Relaxed structures: Ca2SnO4

In Ca2SnO4, one Sn atom in 4 was replaced by Ga, In or Bi. All runs used one cell of 28 atoms, in which the atoms and the lattice relaxed.

Ga substituting for Sn in Ca2SnO4 (Imma), 1 in 4, spin-polarized, relaxed in r2SCAN:
{"group": "P2/m", "cell": {"a": 6.432, "b": 6.609, "c": 9.488, "beta": 90.58}, "sites": [["Ca", "2m", 0.2542, 0, 0.8663], ["Ca", "2n", 0.2473, 0.5, 0.6406], ["Ca", "4o", 0.2449, 0.2507, 0.2452], ["Ga", "1b", 0, 0.5, 0], ["O", "2m", 0.0055, 0, 0.2857], ["O", "2m", 0.4875, 0, 0.2856], ["O", "2n", 0.0049, 0.5, 0.2035], ["O", "2n", 0.4868, 0.5, 0.2164], ["O", "4o", 0.249, 0.2137, 0.4974], ["O", "4o", 0.2505, 0.2891, 0.0003], ["Sn", "1c", 0, 0, 0.5], ["Sn", "1e", 0.5, 0.5, 0], ["Sn", "1g", 0.5, 0, 0.5]]}

Ga substituting for Sn in Ca2SnO4 (Imma), 1 in 4, spin-polarized, relaxed in PBEsol:
{"group": "P2/m", "cell": {"a": 6.427, "b": 6.6, "c": 9.434, "beta": 90.6}, "sites": [["Ca", "2m", 0.2546, 0, 0.8665], ["Ca", "2n", 0.2468, 0.5, 0.6412], ["Ca", "4o", 0.2442, 0.2507, 0.2449], ["Ga", "1b", 0, 0.5, 0], ["O", "2m", 0.0061, 0, 0.2838], ["O", "2m", 0.4863, 0, 0.2837], ["O", "2n", 0.0064, 0.5, 0.2054], ["O", "2n", 0.4852, 0.5, 0.2185], ["O", "4o", 0.249, 0.2152, 0.4978], ["O", "4o", 0.2505, 0.288, 0.9998], ["Sn", "1c", 0, 0, 0.5], ["Sn", "1e", 0.5, 0.5, 0], ["Sn", "1g", 0.5, 0, 0.5]]}

In substituting for Sn in Ca2SnO4 (Imma), 1 in 4, spin-polarized, relaxed in r2SCAN:
{"group": "P2/m", "cell": {"a": 6.509, "b": 6.637, "c": 9.552, "beta": 90.15}, "sites": [["Ca", "2m", 0.2546, 0, 0.8627], ["Ca", "2n", 0.2504, 0.5, 0.6357], ["Ca", "4o", 0.2501, 0.2501, 0.2483], ["In", "1b", 0, 0.5, 0], ["O", "2m", 0.0084, 0, 0.2863], ["O", "2m", 0.4893, 0, 0.2877], ["O", "2n", 0.0125, 0.5, 0.2226], ["O", "2n", 0.4907, 0.5, 0.2162], ["O", "4o", 0.2499, 0.2112, 0.4978], ["O", "4o", 0.2623, 0.2819, 0.0027], ["Sn", "1c", 0, 0, 0.5], ["Sn", "1e", 0.5, 0.5, 0], ["Sn", "1g", 0.5, 0, 0.5]]}

In substituting for Sn in Ca2SnO4 (Imma), 1 in 4, spin-polarized, relaxed in PBEsol:
{"group": "P2/m", "cell": {"a": 6.504, "b": 6.618, "c": 9.511, "beta": 90.24}, "sites": [["Ca", "2m", 0.2555, 0, 0.8629], ["Ca", "2n", 0.2495, 0.5, 0.636], ["Ca", "4o", 0.249, 0.2506, 0.2481], ["In", "1b", 0, 0.5, 0], ["O", "2m", 0.0084, 0, 0.2846], ["O", "2m", 0.4879, 0, 0.286], ["O", "2n", 0.0135, 0.5, 0.2248], ["O", "2n", 0.4896, 0.5, 0.218], ["O", "4o", 0.25, 0.2126, 0.4979], ["O", "4o", 0.2624, 0.2804, 0.0024], ["Sn", "1c", 0, 0, 0.5], ["Sn", "1e", 0.5, 0.5, 0], ["Sn", "1g", 0.5, 0, 0.5]]}

Bi substituting for Sn in Ca2SnO4 (Imma), 1 in 4, spin-polarized, relaxed in r2SCAN:
{"group": "P2/m", "cell": {"a": 6.58, "b": 6.694, "c": 9.529, "beta": 90.14}, "sites": [["Bi", "1d", 0.5, 0, 0], ["Ca", "2m", 0.2467, 0, 0.6338], ["Ca", "2n", 0.2468, 0.5, 0.8573], ["Ca", "4o", 0.2456, 0.2513, 0.2524], ["O", "2m", 0.0085, 0, 0.2148], ["O", "2m", 0.4834, 0, 0.2303], ["O", "2n", 0.0113, 0.5, 0.2877], ["O", "2n", 0.4871, 0.5, 0.2861], ["O", "4o", 0.2347, 0.2209, 0.0026], ["O", "4o", 0.249, 0.2903, 0.4998], ["Sn", "1a", 0, 0, 0], ["Sn", "1f", 0, 0.5, 0.5], ["Sn", "1h", 0.5, 0.5, 0.5]]}

Bi substituting for Sn in Ca2SnO4 (Imma), 1 in 4, spin-polarized, relaxed in PBEsol:
{"group": "P2/m", "cell": {"a": 6.564, "b": 6.68, "c": 9.491, "beta": 90.15}, "sites": [["Bi", "1d", 0.5, 0, 0], ["Ca", "2m", 0.2473, 0, 0.6343], ["Ca", "2n", 0.2468, 0.5, 0.8568], ["Ca", "4o", 0.2459, 0.251, 0.2527], ["O", "2m", 0.009, 0, 0.2162], ["O", "2m", 0.4826, 0, 0.2315], ["O", "2n", 0.0121, 0.5, 0.2861], ["O", "2n", 0.4866, 0.5, 0.2844], ["O", "4o", 0.2357, 0.2218, 0.0023], ["O", "4o", 0.249, 0.2887, 0.5001], ["Sn", "1a", 0, 0, 0], ["Sn", "1f", 0, 0.5, 0.5], ["Sn", "1h", 0.5, 0.5, 0.5]]}
